Relaxed point defects in MgTe (F-43m)

Each is one defect in a periodic cell, named by the atoms that it adds and removes. Nearby atoms may have rearranged, and its site needn't be the most stable one. Unless it was free, the lattice is the bulk crystal's, which may come from another functional.

One interstitial H atom (HMg4Te4, net moment 1 μB), relaxed in r2SCAN+rVV10 with the lattice free:
9
Lattice="-0.0982 0.0013 -6.453 6.4529 -0.0004 0.0982 0.0004 -6.4491 0.0012" pbc="T T T"
Te 1.372 -4.894 -4.972
H 4.592 -5.957 -4.932
Te 4.599 -1.906 -4.923
Mg 3.125 -6.442 -3.45
Mg 6.343 -3.276 -3.18
Te 4.648 -4.895 -1.698
Te 1.421 -1.526 -1.745
Mg 2.954 -3.277 -0.214
Mg 6.169 -6.441 0.057
